Relaxed point defects in Hf2TiN3 (I4/mmm)

Each is one defect in a periodic cell, named by the atoms that it adds and removes. Nearby atoms may have rearranged, and its site needn't be the most stable one. Unless it was free, the lattice is the bulk crystal's, which may come from another functional.

One interstitial He atom (HeHf8N12Ti4), relaxed in r2SCAN with the lattice free:
25
Lattice="-6.4082 -0.0007 -0.0011 -0.0007 -6.3109 -0.0008 4.8068 -4.7318 6.687" pbc="T T T"
He -0.035 -1.554 0.82
Hf -4.83 -4.724 2.121
Hf -1.646 -4.727 2.125
Hf -4.78 -1.562 2.127
Hf -1.702 -1.565 2.131
N -3.238 -6.305 2.203
N -0.037 -6.269 2.223
N -0.035 -3.172 2.208
N -3.24 -3.14 2.192
N -1.632 -7.865 4.422
N 1.561 -7.872 4.408
N -1.639 -4.737 4.44
N 1.567 -4.729 4.424
Hf -0.032 -9.456 4.496
Hf 3.164 -9.452 4.505
Hf -0.022 -6.3 4.528
Hf 3.155 -6.304 4.541
Ti 1.572 -10.971 6.642
Ti -1.634 -10.768 6.613
Ti -1.634 -8.139 6.61
Ti 1.555 -7.936 6.631
N 0.129 -6.303 6.629
N 3.007 -6.3 6.632
N 0.04 -9.459 6.656
N 3.095 -9.451 6.661

One interstitial S atom (Hf24N36STi12), relaxed in r2SCAN with the lattice free:
73
Lattice="6.3599 -6.3456 0 -1.5971 -7.9392 -6.701 3.1942 15.8784 -0.0001" pbc="T T T"
Hf 3.174 -9.532 -4.562
Hf 0.006 -6.361 -4.565
Hf 3.16 -6.383 -4.604
Hf 0.008 -3.175 -4.565
Hf 6.393 -3.181 -4.555
Hf 3.187 0.009 -4.588
Hf 6.369 -0.002 -4.575
Hf 6.367 3.177 -4.576
Hf 3.215 6.349 -4.582
N 4.774 -11.122 -4.479
N 4.754 -7.971 -4.461
Hf 6.296 -6.362 -4.479
N 1.595 -4.786 -4.481
N 4.772 -4.757 -4.461
Hf 3.204 -3.2 -4.542
N 4.777 -1.58 -4.483
N 4.785 1.577 -4.478
Hf 3.22 3.197 -4.549
N 1.609 4.777 -4.473
N 4.798 4.765 -4.477
N 1.603 7.931 -4.465
N 4.776 7.935 -4.468
N 1.625 -1.641 -4.449
N 1.635 1.627 -4.45
N 3.187 -6.362 -2.252
N 0.012 -3.163 -2.258
N 3.201 -3.174 -2.253
N 6.372 -3.183 -2.252
N 0.006 -0.008 -2.266
N 3.179 -0.004 -2.262
N 6.351 -0.032 -2.27
Hf 7.893 1.577 -2.252
N 6.369 3.182 -2.27
N 3.223 6.298 -2.282
N 3.233 9.567 -2.281
Hf 4.77 -4.762 -2.154
Hf 4.771 -1.593 -2.168
Hf 1.603 1.578 -2.166
N 3.192 3.153 -2.249
Hf 4.801 4.739 -2.189
Hf 1.605 4.765 -2.166
Hf 7.99 4.759 -2.176
N 6.374 6.36 -2.248
Hf 7.966 7.937 -2.156
Hf 4.817 11.136 -2.182
Hf 1.618 -1.59 -2.148
Hf 4.757 1.556 -2.126
Hf 4.784 7.949 -2.143
N 4.81 -4.748 -0.015
Ti 3.244 -3.22 -0.015
Ti 6.405 -3.221 -0.015
N 4.712 -1.628 -0.015
Ti 6.289 -0.254 -0.015
Ti 3.093 0.022 -0.015
N 1.585 1.566 -0.015
N 4.622 1.562 -0.015
N 7.114 1.562 -0.015
Ti 3.134 3.244 -0.015
Ti 6.387 3.414 -0.015
N 1.537 4.702 -0.015
N 4.893 4.705 -0.015
N 7.972 4.814 -0.015
Ti 3.321 5.911 -0.015
Ti 6.478 6.353 -0.015
S 2.418 7.944 -0.015
N 4.9 7.941 -0.015
N 7.991 7.938 -0.015
Ti 9.5 9.54 -0.015
Ti 6.446 9.565 -0.015
Ti 3.366 9.959 -0.015
N 4.949 11.23 -0.015
Ti 3.188 12.636 -0.015
N 4.771 14.281 -0.015

One interstitial Be atom (BeHf24N36Ti12), relaxed in r2SCAN with the lattice free:
73
Lattice="-6.3127 6.328 0.0301 -1.5824 -7.8819 6.6562 6.3101 -6.2659 13.3538" pbc="T T T"
N -3.19 0.043 2.244
N -1.576 -4.696 4.414
Hf -3.182 -3.134 4.547
N -1.594 -1.553 4.481
Hf -6.316 0.03 4.534
N -4.745 1.63 4.455
N -1.605 1.583 4.471
Hf -0.01 -3.128 4.555
Hf -3.187 0.019 4.575
Hf -0.003 0.021 4.561
Ti -1.542 -7.57 6.634
N 0.068 -6.22 6.658
Ti -1.578 -4.761 6.659
Ti -4.666 -4.718 6.671
Ti 1.54 -4.708 6.658
N -3.162 -3.132 6.687
N -0.005 -3.115 6.671
Ti -1.604 -1.592 6.661
Ti -4.763 -1.54 6.701
N -0.013 0.017 6.696
N -3.146 0.05 6.704
N -3.178 3.164 6.709
Hf -3.165 -6.258 8.813
Hf 0.002 -6.284 8.812
Hf -3.141 -3.104 8.823
Hf 0.002 -3.119 8.818
Hf -3.156 0.029 8.827
N -1.592 -7.845 8.892
N -4.738 -4.698 8.91
N -1.573 -4.697 8.886
N 1.589 -4.697 8.885
Hf -6.195 -3.057 8.934
N -4.698 -1.505 8.941
N -1.56 -1.533 8.935
N 1.565 -1.543 8.931
N -1.579 1.622 8.925
N -0.005 -9.441 11.128
N 0.004 -6.315 11.102
N 3.197 -6.297 11.135
N 0.007 -3.152 11.123
N -3.137 -3.12 11.141
N 3.141 -3.116 11.135
Hf 1.598 -7.876 11.22
Hf -4.73 -4.685 11.233
Hf -1.607 -4.734 11.174
Hf 1.611 -4.743 11.17
Hf -1.573 -1.544 11.263
Ti -0.001 -3.644 13.182
Ti 0.038 -9.427 13.327
Ti 0.008 -6.249 13.339
N -1.675 -4.774 13.343
N 1.686 -4.742 13.343
Ti 3.106 -9.477 13.351
N 1.589 -7.837 13.36
Ti -3.151 -6.219 13.35
Ti 3.111 -6.229 13.361
N 4.689 -4.665 13.359
N -1.488 -1.517 13.43
N 1.45 -1.514 13.426
Be -0.018 -1.787 14.069
N -0.012 -2.995 15.351
Hf 1.583 -10.983 15.471
Hf -1.581 -7.837 15.481
Hf 1.55 -7.841 15.497
Hf -1.597 -4.666 15.496
Hf 1.575 -4.676 15.501
N 3.139 -9.414 15.588
Hf 4.605 -7.79 15.625
N -0.018 -6.255 15.582
N -1.585 -7.822 17.824
N 1.549 -7.823 17.816
Hf 3.159 -12.552 17.863
Hf 0.002 -9.407 17.912

One interstitial Mg atom (Hf24MgN36Ti12), relaxed in r2SCAN with the lattice free:
73
Lattice="6.3764 -6.3384 0 -1.6025 -7.9313 -6.6772 3.205 15.8626 -0.0001" pbc="T T T"
N 3.224 -9.516 -6.656
N 3.22 -6.322 -6.661
N 3.154 -3.193 -6.661
N 3.15 0.001 -6.656
N 0.251 -9.487 -6.616
N 6.123 -0.027 -6.616
Mg 1.601 6.343 -6.132
N 1.591 4.808 -4.62
N 1.612 7.878 -4.62
N 4.802 -11.096 -4.465
Hf 3.234 -9.505 -4.513
Hf 3.194 -6.355 -4.524
Hf 0.024 -6.336 -4.532
Hf 6.374 -6.34 -4.525
N 1.605 -4.754 -4.46
N 4.769 -4.761 -4.46
Hf 0 -3.175 -4.525
Hf 3.18 -3.16 -4.524
Hf 6.35 -3.179 -4.532
Hf 3.14 -0.01 -4.513
N 1.572 1.581 -4.465
Hf 3.191 3.153 -4.535
Hf 6.388 3.195 -4.535
N 1.647 -7.902 -4.438
N 4.808 -7.919 -4.43
N 1.566 -1.596 -4.43
N 4.727 -1.613 -4.438
Hf 6.153 -0.014 -4.384
N 4.749 1.609 -4.446
N 4.83 4.739 -4.446
Hf 3.426 6.362 -4.384
N 6.383 -3.112 -2.258
N 3.196 9.459 -2.258
N 6.377 -6.297 -2.184
Hf 4.772 -4.71 -2.174
N 3.156 -3.161 -2.209
N 3.163 0.011 -2.207
N 6.388 0.01 -2.196
Hf 1.622 1.626 -2.183
N 6.374 3.143 -2.235
N 3.205 3.205 -2.235
Hf 7.957 4.722 -2.183
N 3.191 6.338 -2.196
N 6.416 6.337 -2.207
N 6.423 9.508 -2.209
Hf 4.807 11.058 -2.175
N 3.202 12.645 -2.184
Hf 1.596 -1.575 -2.087
Hf 4.763 -1.565 -2.127
Hf 4.77 1.587 -2.126
Hf 1.597 4.765 -2.142
Hf 4.809 4.761 -2.126
Hf 1.606 7.921 -2.142
Hf 4.816 7.913 -2.127
Hf 7.983 7.922 -2.087
Ti 6.404 -5.701 -0.113
Ti 3.175 12.049 -0.113
Ti 3.314 -3.152 -0.003
Ti 6.387 -3.205 -0.023
Ti 6.352 -0.006 -0.03
Ti 3.285 0.052 -0.001
N 7.966 1.566 -0.002
N 1.748 1.694 -0.012
Ti 3.222 3.175 -0.006
Ti 6.357 3.173 -0.006
N 7.831 4.654 -0.012
N 1.613 4.782 -0.002
Ti 6.294 6.296 -0.001
Ti 3.227 6.354 -0.03
Ti 6.265 9.499 -0.003
Ti 3.192 9.552 -0.023
N 4.912 11.054 -0.009
N 7.872 11.156 -0.009
